Relaxed surfaces of Ti3SnO (Cmcm)

Miller indices refer to the conventional cell with roughly a = 3.2 Å, b = 11.2 Å, c = 8.4 Å. A slab's termination, or an adsorbate's site, needn't be the most stable one. Unless it was free, the lattice is the bulk crystal's, which may come from another functional.

A (130) slab (8 O, 8 Sn and 24 Ti atoms), relaxed in r2SCAN:
40
Lattice="7.3011 0 0 0 8.466 0 0 0 22.9911" pbc="T T F"
Sn 2.334 6.35 7.13
Ti 0.085 4.655 7.807
Ti 0.085 8.044 7.807
O 5.4 0.022 7.856
Sn 1.265 2.117 7.922
O 5.4 4.211 7.856
Ti 5.067 6.35 7.922
Ti 3.411 0.319 8.272
Ti 5.681 2.117 8.267
Ti 3.411 3.914 8.272
Sn 0.184 6.35 9.878
Ti 5.295 4.498 9.997
Ti 5.295 8.201 9.997
Ti 3.003 6.35 10.051
O 3.259 0.016 10.347
O 3.259 4.218 10.347
Ti 3.555 2.117 10.449
Ti 1.228 0.381 10.51
Ti 1.228 3.852 10.51
Sn 6.422 2.117 10.876
Sn 5.426 6.35 12.116
Ti 3.319 4.614 12.481
Ti 0.992 6.35 12.542
Ti 3.319 8.085 12.481
O 1.288 4.249 12.644
O 1.288 8.451 12.644
Ti 1.544 2.117 12.94
Ti 6.553 0.265 12.994
Ti 6.553 3.968 12.994
Sn 4.363 2.117 13.113
Ti 1.136 4.552 14.719
Ti 6.167 6.35 14.724
Ti 1.136 8.147 14.719
Ti 6.782 2.117 15.069
O 6.448 4.255 15.135
Sn 3.282 6.35 15.07
O 6.448 8.444 15.135
Ti 4.462 0.422 15.185
Ti 4.462 3.811 15.185
Sn 2.213 2.117 15.861

A (130) slab with H added as an adsorbate (1 H, 8 O, 8 Sn and 24 Ti atoms), relaxed in r2SCAN with the first 20 atoms held:
41
Lattice="7.3011 0 0 0 8.466 0 0 0 22.9911" pbc="T T F"
Sn 2.334 6.35 5.88
O 5.4 0.022 6.606
O 5.4 4.211 6.606
Ti 0.085 4.655 6.557
Ti 0.085 8.044 6.557
Sn 1.265 2.117 6.672
Ti 5.067 6.35 6.672
Ti 3.411 0.319 7.022
Ti 5.681 2.117 7.017
Ti 3.411 3.914 7.022
Sn 0.184 6.35 8.628
Ti 5.295 4.498 8.747
Ti 5.295 8.201 8.747
Ti 3.003 6.35 8.801
O 3.259 0.016 9.097
O 3.259 4.218 9.097
Ti 3.555 2.117 9.199
Ti 1.228 0.381 9.26
Ti 1.228 3.852 9.26
Sn 6.422 2.117 9.626
Sn 5.43 6.35 10.869
Ti 3.32 4.599 11.223
Ti 3.32 8.1 11.223
Ti 1.003 6.35 11.3
O 1.289 4.246 11.395
O 1.289 8.453 11.395
Ti 1.538 2.117 11.675
Ti 6.559 0.273 11.753
Ti 6.559 3.96 11.753
Sn 4.351 2.117 11.854
Ti 1.162 4.545 13.475
Ti 6.176 6.35 13.471
Ti 1.162 8.154 13.475
Sn 3.315 6.35 13.803
Ti 6.814 2.117 13.869
O 6.482 4.274 13.877
O 6.482 8.425 13.877
Ti 4.486 0.461 13.965
Ti 4.486 3.772 13.965
Sn 2.185 2.117 14.615
H 5.18 2.117 14.83

A (130) slab with H added as an adsorbate (1 H, 8 O, 8 Sn and 24 Ti atoms), relaxed in r2SCAN with the first 20 atoms held:
41
Lattice="7.3011 0 0 0 8.466 0 0 0 22.9911" pbc="T T F"
Sn 2.334 6.35 5.88
O 5.4 0.022 6.606
O 5.4 4.211 6.606
Ti 0.085 4.655 6.557
Ti 0.085 8.044 6.557
Sn 1.265 2.117 6.672
Ti 5.067 6.35 6.672
Ti 3.411 0.319 7.022
Ti 5.681 2.117 7.017
Ti 3.411 3.914 7.022
Sn 0.184 6.35 8.628
Ti 5.295 4.498 8.747
Ti 5.295 8.201 8.747
Ti 3.003 6.35 8.801
O 3.259 0.016 9.097
O 3.259 4.218 9.097
Ti 3.555 2.117 9.199
Ti 1.228 0.381 9.26
Ti 1.228 3.852 9.26
Sn 6.422 2.117 9.626
Sn 5.426 6.35 10.904
Ti 3.303 4.605 11.227
Ti 3.303 8.094 11.227
Ti 0.985 6.35 11.272
O 1.292 4.264 11.419
O 1.292 8.435 11.419
Ti 1.542 2.117 11.701
Ti 6.577 0.278 11.753
Sn 4.359 2.117 11.847
Ti 6.577 3.955 11.753
Ti 1.123 4.643 13.513
Ti 6.187 6.35 13.543
Ti 1.123 8.056 13.513
Sn 3.351 6.35 13.802
O 6.406 0.06 13.864
Ti 4.436 0.442 13.935
Ti 6.82 2.117 13.873
Ti 4.436 3.791 13.935
O 6.406 4.173 13.864
H 0.553 6.35 14.398
Sn 2.195 2.117 14.633

A (130) slab with N added as an adsorbate (1 N, 8 O, 8 Sn and 24 Ti atoms), relaxed in r2SCAN with the first 20 atoms held:
41
Lattice="7.3011 0 0 0 8.466 0 0 0 22.9911" pbc="T T F"
Sn 2.334 6.35 5.88
O 5.4 0.022 6.606
O 5.4 4.211 6.606
Ti 0.085 4.655 6.557
Ti 0.085 8.044 6.557
Sn 1.265 2.117 6.672
Ti 5.067 6.35 6.672
Ti 3.411 0.319 7.022
Ti 5.681 2.117 7.017
Ti 3.411 3.914 7.022
Sn 0.184 6.35 8.628
Ti 5.295 4.498 8.747
Ti 5.295 8.201 8.747
Ti 3.003 6.35 8.801
O 3.259 0.016 9.097
O 3.259 4.218 9.097
Ti 3.555 2.117 9.199
Ti 1.228 0.381 9.26
Ti 1.228 3.852 9.26
Sn 6.422 2.117 9.626
Ti 3.247 4.631 11.149
Ti 3.248 8.067 11.148
Sn 5.395 6.35 11.208
Ti 1.435 2.116 11.332
Ti 0.945 6.35 11.274
O 1.235 0.013 11.365
O 1.234 4.219 11.367
Ti 6.506 0.308 11.749
Ti 6.505 3.925 11.749
Sn 4.117 2.117 12.208
Ti 1.553 0.489 13.43
Ti 1.557 3.743 13.43
Sn 2.54 6.349 13.611
Ti 6.983 6.352 13.689
O 6.834 0.121 13.826
O 6.838 4.113 13.829
Ti 6.437 2.119 13.967
Ti 4.812 4.611 13.977
Ti 4.809 8.084 13.97
N 5.272 6.35 14.607
Sn 3.674 2.109 15.071

A (130) slab with N added as an adsorbate (1 N, 8 O, 8 Sn and 24 Ti atoms), relaxed in r2SCAN with the first 20 atoms held:
41
Lattice="7.3011 0 0 0 8.466 0 0 0 22.9911" pbc="T T F"
Sn 2.334 6.35 5.88
O 5.4 0.022 6.606
O 5.4 4.211 6.606
Ti 0.085 4.655 6.557
Ti 0.085 8.044 6.557
Sn 1.265 2.117 6.672
Ti 5.067 6.35 6.672
Ti 3.411 0.319 7.022
Ti 5.681 2.117 7.017
Ti 3.411 3.914 7.022
Sn 0.184 6.35 8.628
Ti 5.295 4.498 8.747
Ti 5.295 8.201 8.747
Ti 3.003 6.35 8.801
O 3.259 0.016 9.097
O 3.259 4.218 9.097
Ti 3.555 2.117 9.199
Ti 1.228 0.381 9.26
Ti 1.228 3.852 9.26
Sn 6.422 2.117 9.626
Sn 5.444 6.35 10.885
Ti 3.307 4.627 11.179
Ti 3.307 8.072 11.179
Ti 1.015 6.349 11.279
O 1.279 4.246 11.392
O 1.28 8.453 11.392
Ti 1.486 2.116 11.631
Ti 6.552 0.309 11.752
Ti 6.552 3.924 11.752
Sn 4.303 2.116 11.92
Ti 1.254 4.588 13.468
Ti 6.247 6.35 13.451
Ti 1.255 8.112 13.468
O 6.586 4.331 13.834
O 6.587 8.369 13.833
Ti 6.905 2.117 13.921
Sn 3.403 6.349 13.859
Ti 4.619 0.555 14.148
Ti 4.619 3.678 14.148
Sn 2.206 2.117 14.548
N 5.298 2.117 14.978

A (130) slab (8 O, 8 Sn and 24 Ti atoms), relaxed in r2SCAN with the first 20 atoms held:
40
Lattice="7.3011 0 0 0 8.466 0 0 0 22.9911" pbc="T T F"
Sn 2.334 6.35 5.88
O 5.4 0.022 6.606
O 5.4 4.211 6.606
Ti 0.085 4.655 6.557
Ti 0.085 8.044 6.557
Sn 1.265 2.117 6.672
Ti 5.067 6.35 6.672
Ti 3.411 0.319 7.022
Ti 5.681 2.117 7.017
Ti 3.411 3.914 7.022
Sn 0.184 6.35 8.628
Ti 5.295 4.498 8.747
Ti 5.295 8.201 8.747
Ti 3.003 6.35 8.801
O 3.259 0.016 9.097
O 3.259 4.218 9.097
Ti 3.555 2.117 9.199
Ti 1.228 0.381 9.26
Ti 1.228 3.852 9.26
Sn 6.422 2.117 9.626
Ti 3.25 4.606 11.139
Ti 3.25 8.093 11.139
Ti 1.429 2.116 11.34
Ti 0.96 6.349 11.311
Sn 5.391 6.349 11.289
O 1.253 4.236 11.372
O 1.253 8.463 11.372
Ti 6.52 0.321 11.731
Ti 6.52 3.912 11.731
Sn 4.132 2.116 12.183
Ti 1.568 0.487 13.428
Ti 1.568 3.745 13.428
Ti 7.041 6.349 13.642
Sn 2.636 6.349 13.717
Ti 4.808 4.58 13.798
Ti 4.808 8.119 13.798
O 6.838 0.014 13.85
Ti 6.49 2.116 13.92
O 6.838 4.218 13.85
Sn 3.693 2.116 15.018
